Relaxed crystal structures

V3Cu4 (Fmmm), relaxed in PBEsol:
{"group": "Fmmm", "cell": {"a": 3.113, "b": 3.846, "c": 28.105}, "sites": [["V", "4a", 0, 0, 0], ["V", "8i", 0, 0, 0.4244], ["Cu", "8i", 0, 0, 0.1485], ["Cu", "8i", 0, 0, 0.2836]]}

V3Cu4 (Cmme), relaxed in PBEsol:
{"group": "Cmme", "cell": {"a": 3.093, "b": 3.855, "c": 28.222}, "sites": [["Cu", "4g", 0, 0.25, 0.0345], ["V", "4g", 0, 0.25, 0.8927], ["V", "4g", 0, 0.25, 0.1824], ["V", "4g", 0, 0.25, 0.7423], ["Cu", "4g", 0, 0.25, 0.3306], ["Cu", "4g", 0, 0.25, 0.6012], ["Cu", "4g", 0, 0.25, 0.4663]]}
